Relaxed surfaces of LiGaGeO4 (P4122)

Miller indices refer to the conventional cell with roughly a = 5.8 Å, c = 8.1 Å. A slab's termination, or an adsorbate's site, needn't be the most stable one. Unless it was free, the lattice is the bulk crystal's, which may come from another functional.

A (112) slab (16 Ga, 16 Ge, 16 Li and 64 O atoms), relaxed in r2SCAN+rVV10:
112
Lattice="8.0996 0 0 0 11.4338 0 0 0 25.6885" pbc="T T F"
O 0.933 6.048 7.049
Li 7.332 9.325 7.048
O 1.09 2.423 7.442
Ga 2.605 6.617 7.446
O 4.388 6.773 7.356
O 5.589 9.573 7.506
O 2.115 8.453 7.579
O 0.374 10.863 7.725
Ge 0.311 1.13 8.391
O 2.947 4.895 8.37
Ga 5.349 7.84 8.444
O 7.217 7.763 8.385
Ge 8.064 6.209 8.491
Ge 1.631 9.79 8.512
Ge 2.059 3.416 8.562
O 6.974 4.857 8.567
Li 4.977 5.092 8.572
O 3.019 10.899 8.608
O 6.884 1.889 8.662
Ga 4.827 10.576 8.726
O 3.293 2.218 8.793
Li 5.082 2.181 8.783
Ga 7.033 3.473 9.894
O 5.163 6.518 9.946
O 4.996 0.548 9.961
O 1.089 0.8 9.952
Ga 2.974 0.845 9.997
O 0.935 3.562 10.001
O 1.056 6.379 9.973
O 4.943 9.165 9.957
Li 7.112 9.176 9.98
O 0.93 9.344 10.043
O 5.125 3.598 10.093
Li 3.283 6.213 10.166
O 2.965 7.828 11.345
Ga 1.072 7.866 11.276
Li 0.872 10.811 11.341
Ge 6.055 0.691 11.434
O 7.025 2.13 11.397
Ga 1.096 4.887 11.438
O 3.018 4.881 11.43
O 7.205 4.921 11.358
Ge 6.141 6.36 11.384
O 7.174 7.855 11.409
O 7.012 10.66 11.386
O 3.033 10.766 11.434
O 3.086 2.018 11.526
Li 0.881 2.068 11.517
Ge 4.097 3.508 11.496
Ge 3.979 9.238 11.454
O 1.018 6.402 12.687
O 5.114 6.321 12.805
Li 3.107 6.427 12.809
O 0.952 9.204 12.798
O 5.074 9.227 12.811
Ga 7.011 9.298 12.752
Ga 2.961 0.608 12.936
O 1.024 0.679 12.878
O 5.002 0.702 12.891
Li 7.157 3.478 12.88
O 1.064 3.585 12.883
O 5.068 3.504 13.001
Ge 8.029 0.667 14.235
Ge 0.047 6.397 14.193
Li 4.93 7.838 14.171
O 7.136 7.888 14.163
O 3.124 2.051 14.279
O 7.015 2.078 14.344
Ge 2.092 3.545 14.305
O 3.155 4.985 14.33
Ga 5.146 5.019 14.25
O 7.068 5.025 14.259
O 2.975 7.776 14.291
Ge 2.005 9.215 14.255
Li 4.922 10.529 14.348
O 7.082 10.574 14.254
O 2.962 10.679 14.303
Ga 5.121 2.04 14.413
Li 7.333 3.693 15.522
O 4.98 0.562 15.646
O 1.075 6.308 15.595
O 0.893 0.741 15.731
Li 3.062 0.73 15.708
O 1.114 3.388 15.742
O 5.106 3.526 15.715
O 4.985 6.344 15.687
O 5.139 9.106 15.736
Ga 7.024 9.061 15.692
O 0.947 9.358 15.727
Ga 2.983 6.433 15.795
Li 1.032 7.725 16.906
O 7.342 7.688 16.895
O 2.835 8.017 17.026
Ga 0.777 10.764 16.962
Li 0.927 4.814 17.116
O 2.924 5.049 17.121
Ge 6.109 6.49 17.126
O 7.069 10.441 17.081
Ge 5.681 0.116 17.176
Ga 1.299 2.066 17.244
Ge 4.014 3.697 17.197
O 3.167 2.143 17.303
O 6.997 5.011 17.318
Ge 4.361 8.776 17.297
O 4.423 10.477 17.964
O 6.165 1.453 18.109
O 1.539 0.333 18.182
Ga 6.655 3.289 18.242
O 5.14 7.483 18.246
O 0.338 3.133 18.333
Li 3.282 0.581 18.641
O 4.983 3.858 18.64

A (001) slab (8 Ga, 8 Ge, 8 Li and 32 O atoms), relaxed in r2SCAN+rVV10 with the first 22 atoms held:
56
Lattice="5.7273 0 0 0 5.7273 0 0 0 30.2212" pbc="T T F"
Ge 4.257 1.47 12.127
Li 1.267 0 13.135
O 5.708 1.481 13.103
Ga 1.307 2.864 13.135
O 2.804 4.235 13.083
O 2.804 1.492 13.188
O 5.708 4.246 13.167
Ge 4.257 4.257 14.144
O 1.492 2.804 15.1
O 4.246 5.708 15.121
Li 0 1.267 15.153
Ga 2.864 1.307 15.153
O 4.235 2.804 15.205
O 1.481 5.708 15.185
Ge 1.47 4.257 16.162
O 2.923 1.492 17.118
O 0.02 4.246 17.139
Li 4.46 0 17.17
O 0.02 1.481 17.202
Ga 4.42 2.864 17.17
O 2.923 4.235 17.223
Ge 1.47 1.47 18.179
O 1.598 0.023 6.981
Li 0.129 1.435 6.994
O 1.431 2.874 6.96
O 4.25 2.206 7.152
Ga 2.62 1.512 7.306
Ge 1.487 4.293 7.978
Ga 4.463 2.837 8.949
O 5.704 4.306 8.899
O 2.947 4.227 9.064
O 2.875 1.423 9.188
O 0.056 1.456 9.172
Li 4.464 0.059 9.261
Ge 1.44 1.425 10.216
O 4.244 2.908 11.021
Ga 2.878 4.373 11.092
Li 5.71 4.403 11.138
O 1.465 5.67 11.135
O 1.475 2.927 11.188
O 4.248 5.723 11.176
O 4.24 2.938 19.15
O 1.488 0.035 19.175
O 1.478 2.944 19.202
Ga 2.879 4.441 19.193
Li 0.011 4.48 19.199
O 4.26 0.029 19.262
Ge 4.221 1.486 20.249
Ga 1.349 2.767 21.105
O 5.685 1.491 21.229
O 2.785 4.243 21.163
Li 1.342 0.051 21.299
O 2.795 1.54 21.298
O 0.064 4.204 21.361
Ge 4.255 4.086 22.226
O 4 3.965 23.822

A (210) slab (16 Ga, 16 Ge, 16 Li and 64 O atoms), relaxed in r2SCAN+rVV10:
112
Lattice="8.0702 0 0 0 12.8066 0 0 0 24.4672" pbc="T T F"
O 0.404 5.887 6.728
O 7.565 11.722 6.79
Li 0.237 2.486 7
O 6.235 7.395 7.531
O 1.774 1.4 7.608
Ga 8.051 7.618 7.559
O 6.862 1.414 7.79
O 5.001 9.8 7.845
Ge 6.616 10.683 7.835
Ga 0.344 0.174 7.871
O 1.756 7.956 7.918
Li 6.099 3.187 8.191
Ge 0.804 5.16 8.212
O 7.808 9.472 8.24
O 3.969 3.147 8.267
Li 1.617 9.827 8.302
O 0.165 3.571 8.451
Ge 5.36 8.256 8.75
O 1.688 11.725 8.842
Ge 2.901 1.905 8.886
O 5.929 4.967 8.99
O 2.355 5.35 9.048
Li 3.988 11.389 8.977
Ga 4.123 4.795 9.149
O 6.023 11.734 9.109
Ga 6.035 0.759 9.366
O 0.062 6.475 9.364
O 4.156 7.127 9.408
O 4.046 0.658 9.535
Ga 2.292 7.346 9.565
O 0.042 0.672 9.804
Ga 0.046 2.643 10.218
O 6.135 8.883 10.242
Li 0.037 9.189 10.178
O 1.982 2.524 10.324
O 6.125 2.486 10.287
Ge 6.911 5.569 10.309
O 2.092 9.095 10.276
Ge 1.075 12.144 10.424
Li 6.087 10.877 10.812
O 4.003 10.934 10.898
O 4.113 4.397 10.99
O 8.001 4.373 10.994
O 0.043 10.903 11.039
Li 2.016 4.635 11.075
O 2.025 6.59 11.411
O 6.02 0.069 11.472
Ga 4.097 12.736 11.549
O 2.143 0.057 11.639
Ge 5.097 3.101 11.65
Li 4.043 6.339 11.583
O 6.07 6.418 11.565
Ge 3.06 9.636 11.621
Ga 6.073 8.274 12.043
O 3.992 1.817 12.196
O 0.099 1.891 12.162
O 8.027 8.42 12.217
O 4.134 8.346 12.251
Ga 2.038 1.963 12.37
Ge 7.095 0.601 12.793
O 2.035 3.819 12.848
Li 0.008 3.898 12.831
Ge 1.062 7.136 12.763
O 6.178 10.179 12.774
O 1.985 10.168 12.941
Ga 0.062 10.308 12.864
O 6.06 3.647 13.002
Li 6.051 5.601 13.338
O 0.078 5.839 13.423
O 3.965 5.864 13.419
O 4.078 12.14 13.374
O 8.038 12.11 13.515
Li 2.052 12.166 13.601
Ge 5.11 10.9 13.989
O 6.127 1.141 14.137
Ge 2.875 4.668 14.104
O 6.017 7.712 14.089
O 2.09 7.751 14.127
Li 4.072 1.047 14.235
O 2.1 1.354 14.171
Ga 4.081 7.594 14.195
O 4.077 9.565 14.61
Ga 6.327 2.891 14.848
O 0.011 9.578 14.878
O 0.121 3.11 15.005
O 4.097 3.762 15.05
Ga 2 9.478 15.047
Ga 0.088 5.441 15.264
O 1.988 11.309 15.304
O 6.39 4.887 15.365
O 1.894 5.269 15.423
Li 8.023 11.654 15.436
Ge 6.936 8.332 15.527
O 5.723 11.318 15.571
Ge 1.325 1.981 15.664
O 4.2 6.666 15.963
Li 5.652 0.41 16.111
O 8.005 7.09 16.146
O 3.773 0.765 16.174
Ge 4.839 5.077 16.201
Li 2.064 7.05 16.222
O 5.792 2.281 16.495
Ga 4.379 10.063 16.542
O 0.966 0.436 16.568
O 2.827 8.823 16.624
Ge 2.581 12.36 16.578
O 5.809 8.836 16.805
Ga 4.016 2.619 16.855
O 2.2 2.842 16.882
Li 4.272 7.751 17.413
O 3.53 11.322 17.623
O 4.439 4.35 17.685

A (112) slab (24 Ga, 24 Ge, 24 Li and 96 O atoms), relaxed in r2SCAN+rVV10 with the first 68 atoms held:
168
Lattice="8.0996 0 0 0 11.4338 0 0 0 31.4054" pbc="T T F"
O 1.012 6.405 12.747
O 5.111 6.345 12.837
Li 3.154 6.465 12.762
O 0.927 9.203 12.807
O 5.083 9.253 12.787
Ga 6.999 9.303 12.782
Ga 2.949 0.603 12.906
O 1.034 0.653 12.901
O 4.977 0.703 12.881
Li 7.204 3.441 12.926
O 5.062 3.501 12.942
O 1.061 3.561 12.852
O 3.123 2.053 14.236
Ga 5.15 5.01 14.211
Ge 0 6.415 14.235
Li 4.946 7.889 14.191
O 2.988 10.657 14.236
Ge 0 0.622 14.312
Ga 5.15 2.027 14.336
O 7.066 2.032 14.285
Ge 2.079 3.519 14.273
O 3.123 4.984 14.311
O 7.066 5.005 14.261
O 2.988 7.814 14.311
O 7.088 7.904 14.251
Ge 1.971 9.235 14.273
O 7.088 10.567 14.296
Li 4.946 10.582 14.356
O 5.062 3.537 15.605
Li 7.204 3.596 15.62
O 1.034 6.384 15.646
Ga 2.949 6.434 15.641
O 5.111 0.692 15.71
O 1.061 3.476 15.695
O 4.977 6.334 15.666
O 0.927 9.268 15.74
O 1.012 0.632 15.8
Li 3.154 0.572 15.785
O 5.083 9.218 15.76
Ga 6.999 9.168 15.765
Li 0.896 5.02 17.05
Ge 6.129 0.65 17.132
Ga 1.101 2.141 17.07
O 3.016 2.136 17.12
Ge 4.05 3.547 17.094
O 3.038 5.035 17.109
Ge 6.02 6.367 17.132
O 7.038 7.788 17.094
O 3.016 10.597 17.144
O 7.172 10.618 17.094
O 7.172 2.116 17.17
O 7.038 4.945 17.169
Li 0.896 7.713 17.214
O 3.038 7.698 17.155
Ge 4.05 9.187 17.17
Ga 1.101 10.592 17.194
O 1.012 0.668 18.464
Li 3.154 0.727 18.479
O 0.927 3.465 18.524
O 5.083 3.515 18.504
Ga 6.999 3.565 18.499
O 5.111 0.607 18.554
O 1.034 6.349 18.618
Ga 2.949 6.299 18.623
O 4.977 6.399 18.598
Li 7.204 9.137 18.643
O 1.061 9.257 18.569
O 5.062 9.197 18.658
O 0.921 6.056 7.062
Li 7.326 9.323 7.055
O 1.077 2.426 7.436
Ga 2.597 6.621 7.448
O 4.381 6.772 7.37
O 5.582 9.569 7.501
O 2.106 8.452 7.587
O 0.363 10.86 7.727
Ge 0.299 1.131 8.385
O 2.933 4.9 8.373
O 7.21 7.769 8.406
Ge 8.058 6.216 8.508
Ga 5.343 7.843 8.452
Ge 1.62 9.79 8.519
Ge 2.044 3.42 8.557
O 6.967 4.867 8.575
Li 4.97 5.096 8.572
O 3.012 10.897 8.593
O 6.874 1.894 8.652
Ga 4.822 10.575 8.72
O 3.282 2.22 8.773
Li 5.074 2.183 8.765
O 1.079 0.799 9.944
Ga 7.023 3.477 9.892
O 4.995 0.547 9.955
Ga 2.965 0.844 9.973
O 0.925 3.573 9.998
O 1.045 6.387 9.999
O 5.152 6.522 9.965
O 4.935 9.165 9.951
Li 7.102 9.175 10.003
O 5.112 3.607 10.06
O 0.922 9.34 10.051
Li 3.266 6.22 10.155
Ga 1.06 7.87 11.303
Li 0.862 10.81 11.344
Ge 6.056 0.692 11.43
O 7.015 2.135 11.382
O 3.01 4.894 11.427
O 7.193 4.926 11.368
Ge 6.133 6.363 11.399
O 2.957 7.838 11.36
O 7.166 7.853 11.444
Ge 3.971 9.252 11.448
O 7.011 10.663 11.402
O 3.021 10.769 11.402
O 3.073 2.018 11.494
Li 0.867 2.056 11.517
Ge 4.076 3.508 11.454
Ga 1.082 4.898 11.453
Li 4.917 2.112 19.888
O 7.123 2.15 19.911
Ge 0.026 0.66 19.952
O 2.966 2.034 20.023
Ge 2.006 3.477 19.976
O 7.071 4.833 20.004
O 2.961 4.939 20.003
Ge 8.021 6.35 19.958
O 3.116 7.749 19.961
O 7.007 7.764 20.045
Ge 2.083 9.239 20.006
O 3.143 10.676 20.038
Ga 5.132 10.704 19.952
O 7.06 10.708 19.978
Li 4.912 4.792 20.061
Ga 5.11 7.732 20.102
O 1.062 0.562 21.345
Li 7.316 9.382 21.25
O 4.975 0.596 21.407
Ga 7.015 3.324 21.432
O 4.972 6.262 21.355
Li 3.052 6.427 21.403
O 1.102 9.08 21.44
O 5.095 9.215 21.406
Ga 2.973 0.691 21.513
O 5.128 3.369 21.461
O 0.945 3.621 21.45
O 0.885 6.437 21.454
O 7.332 1.948 22.632
Li 1.024 1.985 22.64
Ga 0.772 5.027 22.686
Ge 6.093 0.749 22.848
O 2.825 2.274 22.754
O 7.062 4.704 22.812
Li 0.92 10.506 22.833
O 2.917 10.735 22.831
Ge 5.67 5.812 22.886
Ge 4.008 9.386 22.897
Ge 4.348 3.037 23.021
Ga 1.293 7.759 22.954
O 3.16 7.833 22.999
O 6.983 10.702 23.032
O 4.413 4.742 23.678
O 6.156 7.15 23.818
O 1.532 6.033 23.904
O 5.127 1.742 23.969
O 0.332 8.83 24.035
Ga 6.647 8.981 23.957
O 4.971 9.546 24.344
Li 3.276 6.279 24.351
